Relaxed structures: Fm-3m TiN(100) on P63/mmc Dy(0001)

6 cells of TiN(100) on 5 of Dy(0001), with [01-1] along [1-100]; the film is strained by +4.7% and +0.8% in the plane and −0.9% along its normal. The learned potential PET-MAD placed the film on the substrate, for up to three pairs of terminations. DFT then relaxed up to 6 Å on each side of the interface, with the rest of the substrate held and the rest of the film rigid, and the same atoms of each slab alone.

The interface (25 Dy, 36 N and 36 Ti atoms), relaxed in r2SCAN+rVV10:
97
Lattice="0 6.2698 0 -9.0497 -3.1349 0 0 0 38.4" pbc="T T F"
Dy -7.24 -2.103 7.038
Dy -5.43 1.032 7.038
Dy -1.81 1.032 7.038
Dy -3.62 4.167 7.038
Dy 0 4.167 7.038
Dy -5.429 -1.048 9.781
Dy -7.239 2.087 9.781
Dy -3.619 2.087 9.781
Dy 0.001 2.087 9.781
Dy -1.809 5.222 9.781
Dy -7.24 -2.09 12.641
Dy -5.43 1.045 12.641
Dy -1.81 1.045 12.641
Dy -3.62 4.18 12.641
Dy 0 4.18 12.641
Dy -7.259 2.129 15.412
Dy -1.797 5.265 15.412
Dy -5.399 -0.995 15.459
Dy -3.662 2.139 15.461
Dy -0.007 2.113 15.481
Dy -6.942 -2.214 18.425
Dy -5.686 0.923 18.392
Dy -2.098 0.924 18.426
Dy -9.047 0.968 18.396
Dy -3.357 4.06 18.394
N -5.997 0.921 20.749
N -2.966 0.925 20.723
N -0.002 0.922 20.701
N -6.086 4.061 20.724
N -3.055 4.059 20.75
N 0 4.061 20.745
Ti -7.564 -0.627 20.937
Ti -4.523 -0.642 20.913
Ti -7.56 2.472 20.939
Ti -4.53 2.494 20.911
Ti -1.487 2.507 20.937
Ti -1.492 5.605 20.939
N -7.539 -0.638 22.915
N -4.525 -0.641 22.898
Ti -6.036 0.929 22.902
Ti -3.014 0.933 22.89
Ti -0.002 0.926 22.92
N -7.544 2.489 22.916
N -4.527 2.493 22.899
N -1.511 2.497 22.916
Ti -6.037 4.059 22.89
Ti -3.018 4.054 22.901
Ti -0.001 4.056 22.922
N -1.511 5.623 22.916
Ti -7.542 -0.65 24.984
Ti -4.526 -0.642 24.983
N -6.033 0.925 25.005
N -3.019 0.926 25.002
N -0.002 0.924 25.008
Ti -7.539 2.501 24.985
Ti -4.525 2.494 24.983
Ti -1.511 2.486 24.985
N -6.033 4.061 25.003
N -3.018 4.061 25.006
N -0.001 4.061 25.013
Ti -1.511 5.635 24.985
N -7.541 -0.642 27.064
N -4.524 -0.642 27.064
Ti -6.036 0.926 27.086
Ti -3.019 0.926 27.086
Ti -0.003 0.926 27.086
N -7.541 2.493 27.064
N -4.524 2.493 27.064
N -1.508 2.493 27.064
Ti -6.036 4.061 27.086
Ti -3.019 4.061 27.086
Ti -0.003 4.061 27.086
N -1.508 5.628 27.064
Ti -7.542 -0.643 29.151
Ti -4.526 -0.643 29.151
N -6.033 0.925 29.171
N -3.016 0.925 29.171
N 0 0.925 29.171
Ti -7.542 2.492 29.151
Ti -4.526 2.492 29.151
Ti -1.509 2.492 29.151
N -6.033 4.06 29.171
N -3.016 4.06 29.171
N 0 4.06 29.171
Ti -1.509 5.627 29.151
Ti -6.033 0.924 31.126
Ti -3.016 0.924 31.126
Ti 0 0.924 31.126
Ti -6.033 4.059 31.126
Ti -3.016 4.059 31.126
Ti 0 4.059 31.126
N -7.539 -0.641 31.28
N -4.522 -0.641 31.28
N -7.539 2.494 31.28
N -4.522 2.494 31.28
N -1.506 2.494 31.28
N -1.506 5.628 31.28

The strained slab of Fm-3m TiN(100) alone (36 N and 36 Ti atoms), relaxed in r2SCAN+rVV10:
72
Lattice="0 6.2698 0 -9.0497 -3.1349 0 0 0 24" pbc="T T F"
N -6.034 0.929 6.758
N -3.017 0.928 6.758
N -0.001 0.929 6.758
N -6.034 4.064 6.758
N -3.018 4.065 6.758
N -0.001 4.064 6.758
Ti -7.542 -0.639 6.908
Ti -4.526 -0.64 6.908
Ti -7.543 2.495 6.908
Ti -4.526 2.496 6.907
Ti -1.509 2.496 6.908
Ti -1.51 5.631 6.908
N -7.542 -0.639 8.861
N -4.526 -0.638 8.861
Ti -6.035 0.931 8.898
Ti -3.017 0.931 8.898
Ti 0 0.93 8.898
N -7.543 2.496 8.861
N -4.526 2.496 8.861
N -1.509 2.496 8.861
Ti -6.034 4.062 8.898
Ti -3.017 4.062 8.898
Ti -0.001 4.063 8.898
N -1.51 5.631 8.861
Ti -7.543 -0.638 10.948
Ti -4.526 -0.639 10.948
Ti -7.542 2.497 10.948
Ti -4.525 2.496 10.948
Ti -1.51 2.496 10.948
Ti -1.509 5.631 10.948
N -6.034 0.929 10.984
N -3.018 0.928 10.983
N -0.001 0.929 10.984
N -6.034 4.064 10.984
N -3.017 4.064 10.983
N -0.001 4.064 10.984
N -7.541 -0.639 13.034
N -4.524 -0.639 13.034
N -7.541 2.496 13.034
N -4.524 2.496 13.034
N -1.508 2.496 13.034
N -1.508 5.631 13.034
Ti -6.035 0.929 13.057
Ti -3.019 0.93 13.057
Ti -0.002 0.93 13.057
Ti -6.035 4.064 13.057
Ti -3.019 4.064 13.057
Ti -0.002 4.064 13.057
Ti -7.542 -0.64 15.122
Ti -4.526 -0.64 15.122
N -6.032 0.928 15.142
N -3.016 0.928 15.142
N 0.001 0.928 15.142
Ti -7.542 2.495 15.122
Ti -4.526 2.495 15.122
Ti -1.509 2.495 15.122
N -6.032 4.063 15.142
N -3.016 4.063 15.142
N 0.001 4.063 15.142
Ti -1.509 5.63 15.122
Ti -6.033 0.927 17.096
Ti -3.016 0.927 17.096
Ti 0.001 0.927 17.096
Ti -6.033 4.062 17.096
Ti -3.016 4.062 17.096
Ti 0.001 4.062 17.096
N -7.539 -0.638 17.251
N -4.522 -0.638 17.251
N -7.539 2.497 17.251
N -4.522 2.497 17.251
N -1.506 2.497 17.251
N -1.506 5.632 17.251
